Relaxed structures from a DFT study of pyrrole adsorbed on α-quartz SiO2(0001) with 9.7 geminal silanols per nm²

They can include metastable forms and reference structures, such as a clean host or a free molecule. Learned potentials proposed many of the starting structures, and made any amorphous part.

A slab (C4H33NO84Si35), relaxed in r2SCAN+rVV10 with the first 56 atoms held:
157
Lattice="12.8783 0 0 -6.4392 11.153 0 0 0 30" pbc="T T F"
O 4.898 0.035 5
H 0.004 0.703 5.009
O 0.299 1.628 5
H 8.283 2.296 5.009
O 8.578 3.221 5
H 3.683 3.89 5.009
O 3.978 4.815 5
H -0.916 5.483 5.009
O -0.621 6.408 5
H 7.363 7.076 5.009
O 7.658 8.001 5
H 2.764 8.669 5.009
O 3.058 9.595 5
H -1.836 10.263 5.009
H 6.634 0.006 5.192
H 2.035 1.599 5.192
H 10.314 3.192 5.192
H 5.714 4.786 5.192
H 1.115 6.379 5.192
H -3.485 7.972 5.192
H 4.794 9.565 5.192
O 7.541 0.274 5.441
O 2.942 1.867 5.441
O -1.658 3.46 5.441
O 6.621 5.053 5.441
O 2.022 6.647 5.441
O -2.578 8.24 5.441
O 5.701 9.833 5.441
Si 4.106 0.968 6.098
Si -0.493 2.562 6.098
Si 7.786 4.155 6.098
Si 3.187 5.748 6.098
Si -1.413 7.341 6.098
Si 6.866 8.935 6.098
Si 2.267 10.528 6.098
O 9.677 0.513 6.697
O 5.077 2.107 6.697
O 0.478 3.7 6.697
O 8.757 5.293 6.697
O 4.157 6.887 6.697
O -0.442 8.48 6.697
O -5.042 10.073 6.697
O -0.869 1.538 7.291
O 7.41 3.131 7.291
O 2.81 4.724 7.291
O -1.789 6.317 7.291
O 6.49 7.911 7.291
O 1.891 9.504 7.291
O -2.709 11.097 7.291
Si 10.744 0.739 7.89
Si 6.144 2.333 7.89
Si 1.545 3.926 7.89
Si -3.054 5.519 7.89
Si 5.224 7.113 7.89
Si 0.625 8.706 7.89
Si -3.974 10.299 7.89
O 6.619 0.913 8.482
O 2.009 2.506 8.488
O 10.309 4.105 8.492
O 5.715 5.689 8.463
O 1.092 7.286 8.491
O -3.498 8.886 8.5
O 4.773 10.47 8.485
O 10.078 1.581 9.1
O 5.45 3.161 9.086
O 0.866 4.759 9.098
O 9.14 6.357 9.089
O 4.55 7.941 9.099
O -0.056 9.539 9.094
O -4.66 11.144 9.093
Si 1.747 1.482 9.711
Si 10.04 3.076 9.708
Si 5.407 4.661 9.668
Si 0.811 6.252 9.702
Si -3.775 7.845 9.706
Si 4.505 9.437 9.697
Si -0.097 11.034 9.692
O 3.941 4.899 10.292
O 4.891 0.085 10.368
O 0.318 1.716 10.43
O 8.579 3.294 10.369
O -0.647 6.448 10.367
O 7.643 8.055 10.367
O 3.044 9.632 10.36
O 7.485 0.115 10.812
O 2.906 1.722 10.813
O -1.705 3.314 10.839
O 6.52 4.875 10.816
O 1.94 6.49 10.836
O -2.642 8.066 10.839
O 5.643 9.68 10.82
Si 3.262 5.802 11.446
Si 4.194 1.03 11.48
Si -0.413 2.646 11.54
Si 7.842 4.229 11.464
Si -1.353 7.359 11.504
Si 6.941 8.991 11.482
Si 2.337 10.571 11.47
O 9.857 0.505 11.971
O 5.276 2.114 11.984
O 8.854 5.382 11.95
O 4.329 6.898 11.957
O -0.276 8.442 12.023
O -4.86 10.077 11.991
O 0.627 3.74 12.105
O 2.877 4.915 12.733
O 3.743 0.198 12.789
O -0.9 1.788 12.824
O 7.433 3.384 12.785
O -1.81 6.503 12.796
O 6.482 8.159 12.79
O 1.884 9.747 12.782
Si 10.752 0.843 13.276
Si 6.191 2.47 13.273
Si 1.645 4.055 13.332
Si -3.115 5.672 13.265
Si 5.228 7.251 13.26
Si 0.65 8.832 13.293
Si -3.935 10.433 13.276
O 6.941 1.213 13.972
O 2.381 2.77 13.985
H 9.872 3.49 14.017
O 10.306 4.357 14.007
O 5.962 6.003 13.981
O 1.422 7.614 14.023
O -3.179 9.193 13.984
O 5.071 10.756 13.986
H 6.524 0.346 14.161
H 1.942 1.93 14.226
H 5.559 5.132 14.167
H 1.064 6.723 14.228
H -3.59 8.319 14.162
H 4.668 9.88 14.161
H -5.823 11.141 14.239
O 1.573 0.157 14.297
H 8.82 1.448 14.257
O 9.773 1.665 14.309
H 4.316 3.138 14.291
O 5.268 3.346 14.3
H 7.938 6.452 14.288
O 8.891 6.647 14.256
H 3.343 7.959 14.254
O 4.3 8.15 14.264
H -1.226 9.556 14.277
O -0.27 9.745 14.294
O 0.904 5.015 14.415
H 0.543 4.656 15.251
H 10.838 2.499 15.913
H -0.141 0.939 16.352
N -1.194 2.792 16.38
C -0.112 1.987 16.601
H -1.654 4.847 16.693
C -0.921 4.064 16.791
C 0.879 2.754 17.169
C 0.366 4.074 17.293
H 1.855 2.408 17.466
H 0.867 4.926 17.725

A slab (C4H33NO84Si35), relaxed in r2SCAN+rVV10 with the first 56 atoms held:
157
Lattice="12.8783 0 0 -6.4392 11.153 0 0 0 30" pbc="T T F"
O 4.898 0.035 5
H 0.004 0.703 5.009
O 0.299 1.628 5
H 8.283 2.296 5.009
O 8.578 3.221 5
H 3.683 3.89 5.009
O 3.978 4.815 5
H -0.916 5.483 5.009
O -0.621 6.408 5
H 7.363 7.076 5.009
O 7.658 8.001 5
H 2.764 8.669 5.009
O 3.058 9.595 5
H -1.836 10.263 5.009
H 6.634 0.006 5.192
H 2.035 1.599 5.192
H 10.314 3.192 5.192
H 5.714 4.786 5.192
H 1.115 6.379 5.192
H -3.485 7.972 5.192
H 4.794 9.565 5.192
O 7.541 0.274 5.441
O 2.942 1.867 5.441
O -1.658 3.46 5.441
O 6.621 5.053 5.441
O 2.022 6.647 5.441
O -2.578 8.24 5.441
O 5.701 9.833 5.441
Si 4.106 0.968 6.098
Si -0.493 2.562 6.098
Si 7.786 4.155 6.098
Si 3.187 5.748 6.098
Si -1.413 7.341 6.098
Si 6.866 8.935 6.098
Si 2.267 10.528 6.098
O 9.677 0.513 6.697
O 5.077 2.107 6.697
O 0.478 3.7 6.697
O 8.757 5.293 6.697
O 4.157 6.887 6.697
O -0.442 8.48 6.697
O -5.042 10.073 6.697
O -0.869 1.538 7.291
O 7.41 3.131 7.291
O 2.81 4.724 7.291
O -1.789 6.317 7.291
O 6.49 7.911 7.291
O 1.891 9.504 7.291
O -2.709 11.097 7.291
Si 10.744 0.739 7.89
Si 6.144 2.333 7.89
Si 1.545 3.926 7.89
Si -3.054 5.519 7.89
Si 5.224 7.113 7.89
Si 0.625 8.706 7.89
Si -3.974 10.299 7.89
O 6.608 0.913 8.489
O 2.029 2.512 8.492
O 10.315 4.095 8.463
O 5.691 5.693 8.491
O 1.101 7.293 8.5
O -3.506 8.877 8.485
O 4.78 10.472 8.482
O 10.049 1.567 9.086
O 5.465 3.166 9.097
O 0.86 4.763 9.089
O 9.15 6.347 9.099
O 4.543 7.946 9.094
O -0.061 9.55 9.093
O -4.641 11.141 9.1
Si 1.76 1.483 9.708
Si 10.006 3.067 9.668
Si 5.41 4.659 9.701
Si 0.824 6.252 9.706
Si -3.775 7.843 9.697
Si 4.502 9.44 9.692
Si -0.094 11.042 9.711
O 8.54 3.304 10.293
O 4.917 0.122 10.43
O 0.3 1.701 10.369
O 3.952 4.855 10.367
O -0.637 6.461 10.366
O 7.643 8.037 10.359
O 3.051 9.645 10.367
O 7.504 0.129 10.813
O 2.894 1.721 10.838
O -1.76 3.28 10.817
O 6.539 4.896 10.836
O 1.957 6.472 10.839
O -2.637 8.086 10.82
O 5.644 9.674 10.812
Si 7.861 4.208 11.447
Si 4.185 1.052 11.54
Si -0.437 2.635 11.465
Si 3.246 5.766 11.503
Si -1.339 7.397 11.482
Si 6.936 8.976 11.469
Si 2.354 10.589 11.48
O 9.874 0.52 11.984
O 0.575 3.788 11.95
O 8.928 5.304 11.957
O 4.322 6.848 12.023
O -0.261 8.483 11.99
O -4.862 10.063 11.969
O 5.226 2.145 12.105
O 7.475 3.321 12.734
O 3.699 0.194 12.823
O -0.846 1.79 12.785
O 2.79 4.909 12.795
O -1.797 6.564 12.79
O 6.484 8.152 12.781
O 1.903 9.757 12.789
Si 10.79 0.876 13.273
Si 6.243 2.461 13.333
Si 1.485 4.076 13.265
Si -3.051 5.656 13.26
Si 5.249 7.238 13.293
Si 0.664 8.838 13.275
Si -3.966 10.401 13.274
O 6.979 1.176 13.985
H 1.596 1.895 14.025
O 2.033 2.76 14.002
O -2.317 4.408 13.981
O 6.021 6.02 14.023
O 1.42 7.597 13.983
O -3.206 9.162 13.985
O 5.1 10.771 13.972
H 6.541 0.336 14.226
H 10.158 3.538 14.167
H 5.662 5.129 14.228
H 1.009 6.723 14.161
H -3.61 8.286 14.161
H -1.224 9.546 14.239
H 4.684 9.905 14.161
O 1.493 0.067 14.309
H 8.915 1.544 14.292
O 9.867 1.752 14.3
H -0.34 4.855 14.289
O 0.613 5.049 14.258
H 7.943 6.365 14.255
O 8.9 6.556 14.264
H 3.374 7.962 14.277
O 4.33 8.151 14.294
O -0.267 9.714 14.298
H -5.899 11.005 14.255
O 5.502 3.42 14.416
H 5.132 3.059 15.246
H 2.584 0.828 15.917
N 3.42 1.15 16.382
H -1.912 10.48 16.391
C 4.523 0.379 16.625
H 2.9 3.195 16.661
C 3.654 2.435 16.778
C 5.486 1.182 17.19
C 4.936 2.488 17.291
H 6.469 0.868 17.5
H 5.408 3.361 17.715

A slab (C4H33NO84Si35), relaxed in r2SCAN+rVV10 with the first 56 atoms held:
157
Lattice="12.8783 0 0 -6.4392 11.153 0 0 0 30" pbc="T T F"
O 4.898 0.035 5
H 0.004 0.703 5.009
O 0.299 1.628 5
H 8.283 2.296 5.009
O 8.578 3.221 5
H 3.683 3.89 5.009
O 3.978 4.815 5
H -0.916 5.483 5.009
O -0.621 6.408 5
H 7.363 7.076 5.009
O 7.658 8.001 5
H 2.764 8.669 5.009
O 3.058 9.595 5
H -1.836 10.263 5.009
H 6.634 0.006 5.192
H 2.035 1.599 5.192
H 10.314 3.192 5.192
H 5.714 4.786 5.192
H 1.115 6.379 5.192
H -3.485 7.972 5.192
H 4.794 9.565 5.192
O 7.541 0.274 5.441
O 2.942 1.867 5.441
O -1.658 3.46 5.441
O 6.621 5.053 5.441
O 2.022 6.647 5.441
O -2.578 8.24 5.441
O 5.701 9.833 5.441
Si 4.106 0.968 6.098
Si -0.493 2.562 6.098
Si 7.786 4.155 6.098
Si 3.187 5.748 6.098
Si -1.413 7.341 6.098
Si 6.866 8.935 6.098
Si 2.267 10.528 6.098
O 9.677 0.513 6.697
O 5.077 2.107 6.697
O 0.478 3.7 6.697
O 8.757 5.293 6.697
O 4.157 6.887 6.697
O -0.442 8.48 6.697
O -5.042 10.073 6.697
O -0.869 1.538 7.291
O 7.41 3.131 7.291
O 2.81 4.724 7.291
O -1.789 6.317 7.291
O 6.49 7.911 7.291
O 1.891 9.504 7.291
O -2.709 11.097 7.291
Si 10.744 0.739 7.89
Si 6.144 2.333 7.89
Si 1.545 3.926 7.89
Si -3.054 5.519 7.89
Si 5.224 7.113 7.89
Si 0.625 8.706 7.89
Si -3.974 10.299 7.89
O 6.608 0.913 8.488
O 2.03 2.513 8.492
O 10.315 4.095 8.463
O 5.69 5.692 8.49
O 1.101 7.294 8.502
O -3.506 8.877 8.484
O 4.781 10.473 8.482
O 10.05 1.567 9.086
O 5.465 3.165 9.098
O 0.86 4.764 9.089
O 9.15 6.347 9.099
O 4.543 7.946 9.094
O -0.061 9.55 9.093
O -4.64 11.141 9.1
Si 1.761 1.483 9.708
Si 10.007 3.067 9.668
Si 5.409 4.659 9.701
Si 0.824 6.252 9.707
Si -3.774 7.844 9.697
Si 4.502 9.44 9.692
Si -0.094 11.042 9.71
O 8.541 3.305 10.292
O 4.916 0.122 10.429
O 0.3 1.701 10.369
O 3.952 4.853 10.369
O -0.636 6.462 10.369
O 7.643 8.037 10.36
O 3.051 9.647 10.365
O 7.503 0.13 10.813
O 2.894 1.721 10.84
O -1.758 3.282 10.817
O 6.539 4.897 10.835
O 1.957 6.47 10.84
O -2.635 8.088 10.819
O 5.644 9.673 10.812
Si 7.861 4.21 11.445
Si 4.186 1.052 11.54
Si -0.437 2.635 11.465
Si 3.246 5.764 11.505
Si -1.338 7.399 11.484
Si 6.936 8.976 11.47
Si 2.354 10.591 11.478
O 9.874 0.522 11.981
O 0.577 3.785 11.953
O 8.929 5.306 11.955
O 4.322 6.846 12.024
O -0.261 8.485 11.993
O -4.863 10.063 11.969
O 5.227 2.145 12.104
O 7.476 3.324 12.732
O 3.698 0.195 12.823
O -0.847 1.79 12.785
O 2.79 4.907 12.797
O -1.799 6.568 12.791
O 6.484 8.15 12.782
O 1.906 9.759 12.787
Si 10.788 0.876 13.272
Si 6.246 2.459 13.331
Si 1.481 4.081 13.269
Si -3.053 5.658 13.259
Si 5.249 7.237 13.294
Si 0.667 8.841 13.276
Si -3.97 10.405 13.275
O 6.986 1.175 13.98
H 1.594 1.896 14.011
O 2.012 2.772 14.029
O -2.318 4.41 13.98
O 6.02 6.018 14.023
O 1.424 7.601 13.983
O -3.216 9.163 13.988
O 5.098 10.771 13.97
H 6.548 0.337 14.227
H 10.158 3.539 14.165
H 5.66 5.128 14.23
H 1.011 6.727 14.16
H -3.62 8.287 14.159
H -1.217 9.553 14.246
H 4.682 9.905 14.159
H -5.903 11.014 14.248
O 1.489 0.08 14.302
H 8.913 1.545 14.288
O 9.866 1.752 14.298
H -0.344 4.868 14.287
O 0.608 5.065 14.251
H 7.939 6.363 14.254
O 8.896 6.556 14.264
H 3.373 7.961 14.277
O 4.329 8.149 14.295
O -0.26 9.719 14.3
O 5.503 3.413 14.418
H 5.156 3.044 15.255
H 2.505 0.994 15.932
H -2.142 10.454 16.281
N 3.376 1.218 16.389
C 4.407 0.337 16.555
C 3.746 2.457 16.823
H 3.064 3.289 16.771
C 5.463 1.02 17.112
C 5.045 2.367 17.287
H 6.421 0.599 17.371
H 5.615 3.171 17.725

A slab (C4H33NO84Si35), relaxed in r2SCAN+rVV10 with the first 56 atoms held:
157
Lattice="12.8783 0 0 -6.4392 11.153 0 0 0 30" pbc="T T F"
O 4.898 0.035 5
H 0.004 0.703 5.009
O 0.299 1.628 5
H 8.283 2.296 5.009
O 8.578 3.221 5
H 3.683 3.89 5.009
O 3.978 4.815 5
H -0.916 5.483 5.009
O -0.621 6.408 5
H 7.363 7.076 5.009
O 7.658 8.001 5
H 2.764 8.669 5.009
O 3.058 9.595 5
H -1.836 10.263 5.009
H 6.634 0.006 5.192
H 2.035 1.599 5.192
H 10.314 3.192 5.192
H 5.714 4.786 5.192
H 1.115 6.379 5.192
H -3.485 7.972 5.192
H 4.794 9.565 5.192
O 7.541 0.274 5.441
O 2.942 1.867 5.441
O -1.658 3.46 5.441
O 6.621 5.053 5.441
O 2.022 6.647 5.441
O -2.578 8.24 5.441
O 5.701 9.833 5.441
Si 4.106 0.968 6.098
Si -0.493 2.562 6.098
Si 7.786 4.155 6.098
Si 3.187 5.748 6.098
Si -1.413 7.341 6.098
Si 6.866 8.935 6.098
Si 2.267 10.528 6.098
O 9.677 0.513 6.697
O 5.077 2.107 6.697
O 0.478 3.7 6.697
O 8.757 5.293 6.697
O 4.157 6.887 6.697
O -0.442 8.48 6.697
O -5.042 10.073 6.697
O -0.869 1.538 7.291
O 7.41 3.131 7.291
O 2.81 4.724 7.291
O -1.789 6.317 7.291
O 6.49 7.911 7.291
O 1.891 9.504 7.291
O -2.709 11.097 7.291
Si 10.744 0.739 7.89
Si 6.144 2.333 7.89
Si 1.545 3.926 7.89
Si -3.054 5.519 7.89
Si 5.224 7.113 7.89
Si 0.625 8.706 7.89
Si -3.974 10.299 7.89
O 6.608 0.913 8.489
O 2.029 2.512 8.492
O 10.315 4.095 8.463
O 5.691 5.693 8.491
O 1.101 7.294 8.5
O -3.506 8.877 8.484
O 4.78 10.472 8.482
O 10.05 1.567 9.086
O 5.465 3.166 9.097
O 0.861 4.764 9.089
O 9.15 6.347 9.099
O 4.543 7.946 9.094
O -0.061 9.551 9.093
O -4.64 11.141 9.1
Si 1.761 1.483 9.708
Si 10.007 3.067 9.668
Si 5.41 4.659 9.702
Si 0.824 6.252 9.706
Si -3.774 7.843 9.697
Si 4.503 9.44 9.692
Si -0.093 11.042 9.711
O 8.54 3.305 10.292
O 4.918 0.122 10.431
O 0.301 1.701 10.37
O 3.952 4.855 10.367
O -0.636 6.461 10.367
O 7.644 8.038 10.36
O 3.052 9.645 10.368
O 7.505 0.129 10.813
O 2.896 1.721 10.838
O -1.759 3.281 10.816
O 6.539 4.896 10.836
O 1.958 6.472 10.839
O -2.636 8.087 10.82
O 5.646 9.675 10.812
Si 7.861 4.209 11.446
Si 4.186 1.052 11.541
Si -0.437 2.636 11.465
Si 3.247 5.766 11.504
Si -1.338 7.398 11.482
Si 6.937 8.977 11.469
Si 2.355 10.59 11.48
O 9.875 0.52 11.984
O 0.575 3.789 11.95
O 8.929 5.305 11.957
O 4.323 6.848 12.023
O -0.26 8.484 11.991
O -4.861 10.063 11.97
O 5.226 2.146 12.107
O 7.477 3.321 12.733
O 3.699 0.195 12.825
O -0.846 1.791 12.786
O 2.79 4.91 12.796
O -1.797 6.566 12.79
O 6.484 8.153 12.782
O 1.904 9.758 12.789
Si 10.79 0.877 13.273
Si 6.245 2.46 13.333
Si 1.484 4.078 13.265
Si -3.051 5.657 13.26
Si 5.25 7.238 13.293
Si 0.665 8.839 13.276
Si -3.967 10.402 13.276
O 6.981 1.176 13.986
H 1.59 1.897 14.019
O 2.03 2.762 14.003
O -2.317 4.409 13.98
O 6.022 6.021 14.023
O 1.421 7.599 13.983
O -3.208 9.162 13.986
O 5.101 10.772 13.972
H 6.543 0.336 14.226
H 10.159 3.538 14.167
H 5.664 5.129 14.228
H 1.009 6.725 14.162
H -3.612 8.286 14.161
H -1.222 9.549 14.241
H 4.685 9.905 14.161
O 1.492 0.069 14.309
H 8.915 1.544 14.293
O 9.868 1.752 14.301
H -0.341 4.857 14.289
O 0.612 5.052 14.257
H 7.942 6.365 14.254
O 8.899 6.555 14.264
H 3.374 7.962 14.278
O 4.33 8.151 14.295
O -0.266 9.717 14.298
H -5.901 11.006 14.255
O 5.506 3.421 14.417
H 5.141 3.058 15.249
H 2.556 0.904 15.911
N 3.404 1.188 16.378
H -2.004 10.476 16.352
C 4.477 0.37 16.601
H 2.968 3.248 16.692
C 3.692 2.457 16.789
C 5.476 1.127 17.169
C 4.979 2.452 17.293
H 6.447 0.768 17.468
H 5.489 3.298 17.726
